Relaxed structures from a DFT study of interstitial H in amorphous In-Ga-Zn oxide (In:Ga:Zn = 2:1:1)

They can include metastable forms and reference structures, such as a clean host or a free molecule. Learned potentials proposed many of the starting structures, and made any amorphous part.

A periodic cell (Ga18HIn36O99Zn18, charge -1), relaxed in r2SCAN:
172
Lattice="13.1901 0 0 0 13.1901 0 0 0 13.1901" pbc="T T T"
O 1.968 1.343 0.108
O 12.981 12.937 0.076
O 11.045 1.83 0.246
In 7.108 2.089 0.187
O 6.474 4.08 0.168
O 4.369 6.506 0.268
O 1.293 10.335 0.335
O 2.832 4.268 0.457
O 10.058 11.447 0.534
Ga 9.364 4.913 0.574
In 5.705 11.592 0.557
In 9.812 9.483 0.734
Zn 4.705 4.492 0.849
O 11.172 4.969 0.759
O 4.695 2.308 1.043
Zn 7.12 7.327 1.014
O 11.838 8.806 1.129
O 4.237 10.121 1.118
Ga 1.968 2.884 1.201
O 8.723 3.235 1.232
O 0.153 3.269 1.209
O 1.967 7.067 1.496
Zn 12.429 1.533 1.582
In 3.845 8.126 1.609
In 0.572 11.832 1.691
Zn 9.876 1.819 1.877
O 8.25 5.829 1.869
O 8.485 8.52 1.99
O 4.474 12.85 2.012
O 7.103 1.122 2.1
O 7.128 11.345 2.109
Ga 5.264 1.266 2.421
O 5.815 7.902 2.506
In 12.023 4.529 2.65
O 9.751 0.091 2.741
In 7.434 4.031 2.728
Zn 6.904 9.556 2.831
Ga 7.99 12.81 2.834
O 13.137 0.348 2.913
O 2.433 2.471 2.92
O 5.465 4.654 2.853
O 11.227 2.654 3.042
Ga 12.065 9.079 2.986
O 12.321 10.894 2.952
O 2.02 11.29 3.012
Ga 3.59 12.088 3.427
In 1.664 6.66 3.526
In 9.101 7.01 3.465
O 3.085 8.283 3.561
O 10.791 5.856 3.724
O 0.487 4.908 3.864
O 13.185 7.94 3.864
In 11.412 12.609 3.919
Zn 1.303 1.343 4.022
In 3.788 3.602 4.036
In 5.291 6.511 4
O 10.51 8.589 4.017
O 5.15 1.969 4.071
O 4.693 10.822 4.222
O 8.289 3.01 4.287
O 3.396 5.613 4.338
O 7.531 12.989 4.644
O 2.705 0.009 4.725
Zn 10.229 2.709 4.74
O 7.392 9.803 4.697
O 7.38 6.629 4.789
Zn 1.285 11.616 4.793
Ga 3.707 9.354 4.876
Zn 9.323 9.715 5.086
In 11.84 7.033 5.232
O 10.309 11.315 5.236
O 10.694 0.888 5.449
In 6.783 1.99 5.358
O 4.797 7.93 5.567
In 6.206 11.479 5.556
O 0.562 2.016 5.657
O 2.329 10.24 5.718
O 12.903 12.223 5.653
O 11.356 3.757 5.94
In 0.258 4.057 5.867
O 3.122 2.981 5.962
O 5.889 3.917 6.071
In 9.149 12.886 6.189
In 6.905 8.442 6.256
O 5.276 0.103 6.356
Zn 7.286 5.317 6.442
O 0.186 6.079 6.412
Zn 12.403 0.932 6.47
O 10.243 6.527 6.516
In 3.314 0.898 6.577
O 12.08 8.672 6.816
In 11.871 10.759 6.768
O 7.864 1.328 7.032
O 8.835 9.122 6.962
O 5.497 10.001 6.987
Ga 4.361 3.755 7.109
O 8.653 4.155 7.074
Ga 10.38 4.793 7.09
O 7.638 11.752 7.182
O 6.483 6.824 7.523
In 4.237 7.231 7.482
Zn 0.477 7.561 7.591
In 2.139 10.495 7.702
Zn 10.187 7.932 7.796
O 2.327 8.245 7.807
O 10.416 11.904 7.848
O 3.896 5.256 8.045
O 2.431 12.737 7.996
In 6.43 0.064 8.09
O 4.457 2.186 8.112
H 0.218 3.324 8.171
O 12.274 0.698 8.412
O 0.149 10.853 8.405
In 8.283 2.716 8.581
In 8.782 10.554 8.602
O 11.085 4.63 8.78
Zn 0.57 12.828 8.904
O 10.051 1.818 9.122
In 5.318 10.094 9.066
Ga 10.442 0.02 9.202
In 12.088 2.763 9.327
O 4.614 8.164 9.304
O 10.567 9.333 9.305
Zn 7.082 7.311 9.353
O 9.038 7.06 9.475
O 3.104 10.431 9.532
O 0.366 7.891 9.588
O 7.264 9.385 9.623
O 5.447 12.122 9.583
O 6.709 1.446 9.668
Zn 12.51 9.656 9.737
O 8.71 12.357 9.729
Ga 4.987 2.209 9.877
O 8.017 4.244 9.87
Zn 4.237 5.314 9.964
In 2.547 8.314 10.064
In 3.314 12.453 10.156
In 9.84 5.196 10.362
Ga 10.019 8.145 10.648
O 5.092 3.786 10.721
O 5.906 6.428 10.687
O 1.275 12.785 10.693
O 3.78 1.2 10.774
O 11.05 0.153 10.978
O 3.114 6.473 10.992
Ga 13.007 6.775 11.02
O 11.205 6.803 11.077
In 7.275 12.932 11.119
O 13.143 2.254 11.222
O 10.764 3.416 11.213
In 6.865 4.77 11.466
Zn 7.377 9.413 11.634
O 12.225 10.056 11.642
O 0.437 5.208 11.729
Ga 10.246 1.694 11.771
Ga 4.85 7.454 11.903
O 3.551 8.919 11.874
Ga 0.737 0.79 11.966
O 8.473 1.329 11.999
O 9.204 8.888 12.054
O 6.914 11.164 12.145
O 8.741 5.539 12.195
O 0.824 7.805 12.194
In 11.422 11.869 12.342
O 3.697 11.984 12.311
In 12.36 3.755 12.572
O 5.988 0.414 12.71
O 6.347 8.23 12.732
In 3.937 0.912 12.833
In 2.12 6.061 12.862
Ga 3.048 10.37 12.903
Ga 13.146 9.155 13.009

A periodic cell (Ga18HIn36O99Zn18, charge -1), relaxed in HSE06:
172
Lattice="13.1901 0 0 0 13.1901 0 0 0 13.1901" pbc="T T T"
O 1.987 1.362 0.1
O 6.455 4.055 0.104
O 13.011 12.912 0.072
In 7.102 2.089 0.189
O 11.03 1.785 0.275
O 4.369 6.523 0.266
O 1.302 10.334 0.353
O 2.835 4.281 0.46
O 10.074 11.42 0.526
Ga 9.338 4.899 0.567
In 5.707 11.598 0.559
O 11.148 4.95 0.749
In 9.825 9.467 0.718
Zn 4.715 4.49 0.841
O 4.697 2.294 1.045
Zn 7.111 7.335 1.01
O 11.838 8.817 1.135
O 4.252 10.107 1.091
Ga 1.968 2.896 1.197
O 8.691 3.239 1.249
O 0.151 3.279 1.2
O 1.989 7.07 1.492
Zn 12.418 1.57 1.625
In 3.848 8.131 1.612
In 0.571 11.835 1.705
Zn 9.854 1.814 1.887
O 8.249 5.822 1.872
O 8.497 8.514 1.975
O 4.491 12.844 2.035
O 7.116 1.102 2.084
O 7.126 11.342 2.103
Ga 5.286 1.26 2.415
O 5.809 7.901 2.507
In 11.992 4.557 2.633
O 9.754 0.079 2.76
In 7.449 4.043 2.763
Zn 6.925 9.553 2.829
Ga 7.994 12.798 2.834
O 13.131 0.352 2.925
O 2.424 2.498 2.921
O 5.49 4.655 2.852
O 11.208 2.687 3.036
Ga 12.06 9.085 2.99
O 12.328 10.896 2.958
O 2.022 11.328 3.02
Ga 3.594 12.105 3.447
In 1.662 6.673 3.503
In 9.098 7.018 3.45
O 3.081 8.293 3.557
O 10.786 5.883 3.72
O 0.459 4.944 3.825
O 13.178 7.941 3.86
In 11.418 12.601 3.928
Zn 1.312 1.357 4.039
In 3.801 3.595 4.026
In 5.291 6.513 3.989
O 10.5 8.594 4.011
O 5.183 1.984 4.055
O 4.684 10.837 4.249
O 8.279 2.999 4.299
O 3.403 5.607 4.286
O 7.536 12.971 4.643
O 2.715 0.024 4.747
Zn 10.229 2.701 4.748
O 7.396 9.795 4.697
O 7.378 6.628 4.771
Zn 1.297 11.621 4.811
Ga 3.703 9.357 4.875
Zn 9.329 9.72 5.104
In 11.834 7.055 5.233
O 10.321 11.316 5.25
In 6.779 1.989 5.375
O 10.696 0.878 5.45
O 0.529 2.071 5.642
O 4.785 7.924 5.562
In 6.216 11.478 5.557
O 2.339 10.243 5.736
O 12.905 12.222 5.66
In 0.21 4.093 5.797
O 3.154 2.952 5.937
O 11.337 3.773 5.942
O 5.894 3.901 6.093
In 6.901 8.443 6.246
In 9.153 12.882 6.177
O 5.31 0.105 6.375
Zn 7.275 5.313 6.449
O 0.176 6.082 6.395
Zn 12.407 0.947 6.477
O 10.272 6.53 6.532
In 3.355 0.885 6.595
O 12.085 8.695 6.809
In 11.877 10.776 6.784
O 7.877 1.322 7.028
O 8.821 9.118 6.968
O 5.523 9.996 6.976
Ga 4.349 3.75 7.104
O 8.651 4.163 7.089
Ga 10.374 4.798 7.108
O 7.657 11.745 7.165
O 6.48 6.837 7.508
In 4.235 7.233 7.47
Zn 0.476 7.562 7.59
In 2.13 10.497 7.711
Zn 10.172 7.935 7.803
O 2.328 8.243 7.808
O 10.409 11.891 7.862
O 3.889 5.266 8.017
O 2.441 12.733 7.99
In 6.478 0.036 8.101
O 4.422 2.191 8.112
H 0.227 3.29 8.269
O 12.268 0.676 8.417
O 0.153 10.848 8.412
In 8.299 2.708 8.574
In 8.779 10.552 8.599
O 11.063 4.611 8.797
Zn 0.584 12.833 8.908
In 5.321 10.093 9.042
O 10.057 1.811 9.116
Ga 10.436 0.016 9.204
In 12.078 2.747 9.348
Zn 7.067 7.323 9.346
O 4.616 8.171 9.276
O 10.555 9.322 9.315
O 9.021 7.044 9.486
O 3.112 10.431 9.518
O 0.38 7.889 9.604
O 7.26 9.399 9.62
O 5.44 12.108 9.554
O 6.707 1.439 9.65
Zn 12.505 9.648 9.747
O 8.671 12.369 9.699
Ga 4.989 2.199 9.859
O 8.031 4.209 9.88
Zn 4.207 5.316 9.95
In 2.563 8.311 10.045
In 3.327 12.446 10.156
In 9.834 5.179 10.372
Ga 10.004 8.125 10.646
O 5.092 3.791 10.661
O 5.889 6.431 10.68
O 1.303 12.811 10.689
O 3.809 1.182 10.775
O 11.008 0.129 10.99
O 3.098 6.48 10.988
Ga 13.006 6.775 11.031
O 11.204 6.793 11.056
In 7.288 12.941 11.134
O 10.76 3.401 11.238
O 13.114 2.231 11.252
In 6.85 4.769 11.427
Zn 7.381 9.434 11.638
O 0.435 5.209 11.744
O 12.242 10.075 11.652
Ga 10.248 1.682 11.798
Ga 4.849 7.46 11.904
O 3.54 8.919 11.856
Ga 0.754 0.788 11.979
O 8.468 1.33 12.011
O 9.206 8.88 12.052
O 8.726 5.519 12.188
O 0.795 7.79 12.227
O 6.914 11.184 12.151
O 3.695 11.986 12.313
In 11.438 11.875 12.36
In 12.364 3.756 12.57
O 5.989 0.415 12.715
O 6.353 8.227 12.711
In 3.945 0.912 12.826
In 2.122 6.067 12.862
Ga 3.05 10.368 12.896
Ga 13.151 9.166 13.017

A periodic cell (Ga18HIn36O99Zn18, charge -1), relaxed in r2SCAN:
172
Lattice="13.1901 0 0 0 13.1901 0 0 0 13.1901" pbc="T T T"
O 12.95 12.978 0.019
O 1.943 1.327 0.135
O 4.351 6.492 0.168
In 7.012 2.128 0.268
O 1.31 10.368 0.301
O 10.818 1.78 0.431
O 2.784 4.245 0.387
O 9.981 11.524 0.351
Ga 9.191 4.851 0.603
In 5.769 11.553 0.622
Zn 4.682 4.467 0.745
O 11.027 4.941 0.731
In 9.838 9.567 0.668
Zn 7.17 7.316 0.99
O 4.781 2.266 1.06
O 11.866 8.87 1.056
O 4.258 10.125 1.099
Ga 1.876 2.907 1.164
O 0.057 3.258 1.167
O 8.505 3.286 1.423
O 2.011 7.151 1.413
In 3.943 8.113 1.524
In 0.61 11.921 1.627
Zn 12.273 1.573 1.655
O 8.234 5.875 1.901
O 8.558 8.562 1.906
O 4.504 12.846 2.036
O 7.165 0.952 2.061
Zn 9.664 1.887 2.13
O 7.205 11.247 2.123
Ga 5.367 1.228 2.451
O 5.881 7.863 2.501
In 11.944 4.559 2.576
O 5.268 4.665 2.651
O 9.805 0.048 2.814
O 2.415 2.461 2.85
O 12.341 10.986 2.846
Ga 8.063 12.709 2.846
O 13.163 0.41 2.887
Ga 12.156 9.174 2.902
Zn 6.977 9.477 2.869
O 2.029 11.312 2.965
O 11.175 2.715 3.124
In 7.32 4.223 3.081
In 1.685 6.723 3.43
In 9.243 7.105 3.361
Ga 3.602 12.077 3.424
O 3.244 8.221 3.52
O 0.517 4.95 3.595
O 10.881 5.913 3.75
O 0.097 8.05 3.791
In 3.785 3.615 3.877
Zn 1.355 1.305 3.992
O 5.326 2.114 4.01
In 5.12 6.492 3.95
O 10.66 8.698 3.954
In 11.496 12.631 3.97
O 4.715 10.829 4.217
O 8.306 2.833 4.304
O 3.26 5.583 4.361
O 7.569 12.93 4.647
O 2.753 0.009 4.716
O 6.84 5.546 4.678
O 7.415 9.845 4.729
H 8.331 7.505 4.84
Zn 1.298 11.56 4.752
Zn 10.193 2.761 4.854
Ga 3.76 9.343 4.851
Zn 9.374 9.68 5.067
In 11.926 7.18 5.184
O 10.366 11.296 5.296
In 6.815 1.81 5.418
O 10.749 0.914 5.461
In 0.43 4.196 5.546
In 6.222 11.487 5.549
O 0.784 2.163 5.621
O 4.884 7.956 5.554
O 12.965 12.23 5.605
O 2.359 10.201 5.675
O 3.416 2.979 5.843
O 11.612 3.602 6.051
O 0.381 6.161 6.205
In 9.227 12.854 6.197
In 6.942 8.529 6.323
O 5.354 0.155 6.379
Zn 12.354 1.449 6.42
Zn 7.334 5.153 6.497
In 3.33 0.907 6.569
O 10.623 6.46 6.668
O 12.175 8.755 6.778
In 11.921 10.849 6.785
O 6.272 3.428 6.879
O 8.922 4.144 6.971
O 8.927 9.083 6.962
O 5.498 10.035 7.021
O 7.978 1.164 7.054
O 7.699 11.648 7.147
Ga 4.457 3.647 7.204
Ga 10.645 4.718 7.168
O 6.582 6.81 7.449
In 4.278 7.224 7.436
Zn 0.539 7.593 7.502
In 2.164 10.51 7.667
Zn 10.278 7.912 7.802
O 2.371 8.259 7.771
O 3.949 5.249 7.945
O 10.441 11.979 7.974
O 2.474 12.691 7.958
In 6.533 13.125 8.128
O 4.026 2.148 8.225
O 12.651 1.167 8.289
In 8.103 2.782 8.384
O 0.177 10.938 8.394
In 8.808 10.482 8.586
Zn 0.604 12.951 8.78
O 11.321 4.499 8.893
O 9.912 1.788 8.97
In 5.304 10.077 9.11
Ga 10.028 0.019 9.316
Zn 7.135 7.266 9.306
O 4.622 8.144 9.271
O 10.596 9.327 9.295
O 9.095 7.028 9.447
O 0.354 7.889 9.506
O 3.08 10.417 9.532
O 6.604 1.443 9.595
In 11.835 2.56 9.569
O 7.275 9.341 9.594
O 5.411 12.106 9.609
O 8.066 4.306 9.707
Zn 12.548 9.686 9.681
O 8.447 12.307 9.71
Ga 4.871 2.149 9.849
Zn 4.204 5.33 9.885
In 2.546 8.314 10.031
In 3.255 12.452 10.164
In 9.87 5.165 10.355
O 5.088 3.789 10.52
O 5.92 6.42 10.618
Ga 10.046 8.124 10.63
O 1.208 12.856 10.624
O 3.767 1.159 10.877
O 3.057 6.45 10.9
O 10.895 0.24 10.962
Ga 13.026 6.791 10.959
O 11.223 6.775 11.059
In 7.075 12.94 11.153
O 13.107 2.297 11.284
O 10.641 3.324 11.295
In 6.863 4.702 11.303
Zn 7.393 9.393 11.617
O 12.256 10.095 11.578
O 0.405 5.238 11.74
Ga 4.9 7.443 11.841
O 3.597 8.899 11.841
Ga 0.756 0.823 11.956
O 8.292 1.375 11.973
Ga 10.072 1.657 11.987
O 9.224 8.884 12.014
O 0.852 7.854 12.1
O 6.845 11.115 12.121
O 8.715 5.449 12.154
In 11.452 11.902 12.258
O 3.604 11.979 12.286
In 12.29 3.827 12.567
O 6.37 8.204 12.719
O 5.943 0.34 12.805
In 2.14 6.08 12.811
In 3.913 0.844 12.93
Ga 13.181 9.195 12.946
Ga 3.07 10.346 12.877
O 6.399 4.077 13.156

A periodic cell (Ga18HIn36O99Zn18, charge -1), relaxed in HSE06:
172
Lattice="13.1901 0 0 0 13.1901 0 0 0 13.1901" pbc="T T T"
O 12.993 12.956 0.006
O 1.964 1.358 0.104
O 4.352 6.513 0.169
In 7.01 2.119 0.261
O 1.322 10.366 0.315
O 10.807 1.71 0.442
O 2.785 4.266 0.391
O 10.012 11.488 0.374
Ga 9.188 4.843 0.599
In 5.779 11.557 0.638
O 11.025 4.92 0.72
In 9.863 9.539 0.657
Zn 4.688 4.464 0.751
Zn 7.17 7.323 1.002
O 4.78 2.245 1.055
O 11.875 8.871 1.067
O 4.278 10.11 1.067
Ga 1.883 2.919 1.153
O 0.06 3.263 1.151
O 8.488 3.289 1.417
O 2.033 7.15 1.411
In 3.944 8.119 1.536
In 0.608 11.92 1.637
Zn 12.269 1.602 1.678
O 8.25 5.871 1.905
O 8.575 8.559 1.9
O 7.175 0.95 2.053
Zn 9.655 1.874 2.108
O 7.199 11.252 2.139
O 4.524 12.835 2.058
Ga 5.38 1.224 2.444
O 5.875 7.858 2.509
In 11.935 4.58 2.563
O 5.287 4.641 2.656
O 9.803 0.044 2.843
O 2.409 2.484 2.843
O 13.153 0.409 2.89
Ga 12.164 9.173 2.911
Zn 7 9.472 2.874
O 12.356 10.983 2.853
Ga 8.063 12.71 2.857
O 2.038 11.343 2.965
O 11.155 2.746 3.1
In 7.33 4.235 3.086
In 1.686 6.728 3.41
In 9.262 7.113 3.351
Ga 3.606 12.095 3.445
O 3.238 8.232 3.52
O 0.494 4.979 3.585
O 10.897 5.941 3.737
O 0.101 8.046 3.795
In 3.794 3.601 3.877
In 5.122 6.487 3.949
Zn 1.354 1.321 3.993
O 5.326 2.091 4.011
O 10.668 8.705 3.957
In 11.498 12.616 3.979
O 4.706 10.843 4.249
O 8.289 2.849 4.315
O 3.267 5.578 4.309
O 2.75 0.022 4.73
O 6.832 5.556 4.671
O 7.412 9.832 4.738
O 7.567 12.929 4.655
Zn 10.188 2.745 4.833
H 8.343 7.501 4.819
Zn 1.304 11.546 4.754
Ga 3.755 9.346 4.853
Zn 9.377 9.674 5.083
In 11.928 7.196 5.192
O 10.357 11.3 5.313
In 6.811 1.817 5.422
O 10.75 0.908 5.464
In 0.379 4.224 5.524
O 0.744 2.217 5.585
O 4.864 7.95 5.557
In 6.236 11.484 5.552
O 12.955 12.195 5.593
O 2.366 10.203 5.695
O 3.432 2.955 5.832
O 11.578 3.615 6.046
O 0.355 6.159 6.219
In 9.228 12.859 6.198
In 6.927 8.531 6.323
O 5.37 0.142 6.394
Zn 12.338 1.502 6.427
Zn 7.31 5.147 6.495
In 3.365 0.891 6.571
O 10.634 6.462 6.673
O 12.179 8.769 6.772
In 11.916 10.851 6.792
O 6.254 3.424 6.866
O 7.979 1.17 7.05
O 8.9 4.161 7.007
O 8.904 9.077 6.972
O 5.526 10.036 7.016
O 7.712 11.658 7.15
Ga 4.444 3.643 7.199
Ga 10.624 4.723 7.176
O 6.574 6.822 7.441
In 4.266 7.223 7.428
Zn 0.532 7.6 7.513
In 2.147 10.518 7.674
Zn 10.236 7.894 7.811
O 2.369 8.26 7.776
O 3.944 5.254 7.927
O 2.483 12.691 7.946
O 10.435 11.971 7.987
In 6.548 13.118 8.13
O 4.021 2.146 8.218
O 12.665 1.201 8.286
In 8.12 2.769 8.39
O 0.172 10.945 8.394
In 8.802 10.48 8.585
Zn 0.622 12.979 8.767
O 11.291 4.476 8.899
O 9.913 1.766 8.986
In 5.307 10.079 9.089
O 4.628 8.151 9.242
Ga 10.018 -0.001 9.334
Zn 7.112 7.282 9.303
O 10.581 9.314 9.3
O 9.076 7.009 9.457
O 0.369 7.904 9.529
O 3.092 10.421 9.512
O 6.608 1.431 9.584
In 11.825 2.554 9.577
O 7.27 9.354 9.598
O 5.418 12.094 9.596
O 8.079 4.256 9.743
Zn 12.537 9.695 9.692
O 8.437 12.294 9.717
Ga 4.882 2.148 9.832
Zn 4.177 5.332 9.879
In 2.567 8.313 10.011
In 3.267 12.448 10.159
In 9.86 5.148 10.367
O 5.095 3.797 10.469
O 5.904 6.426 10.622
Ga 10.035 8.105 10.626
O 1.238 12.891 10.604
O 3.808 1.143 10.867
O 3.032 6.454 10.892
O 10.88 0.218 10.977
O 11.223 6.761 11.03
Ga 13.028 6.799 10.969
In 7.073 12.933 11.16
O 13.094 2.29 11.283
O 10.648 3.313 11.317
In 6.848 4.71 11.288
Zn 7.405 9.411 11.627
O 12.265 10.12 11.593
O 0.409 5.242 11.74
O 3.594 8.902 11.819
Ga 0.769 0.828 11.95
Ga 4.908 7.457 11.854
O 8.291 1.357 11.984
Ga 10.07 1.648 11.994
O 9.234 8.873 12.014
O 0.825 7.84 12.137
O 6.852 11.127 12.143
O 8.704 5.434 12.154
In 11.459 11.914 12.289
O 3.588 11.983 12.277
In 12.309 3.834 12.554
O 6.388 8.198 12.71
O 5.943 0.33 12.811
In 2.145 6.093 12.809
In 3.921 0.84 12.914
Ga 3.074 10.346 12.867
Ga 13.186 9.209 12.954
O 6.375 4.04 13.111
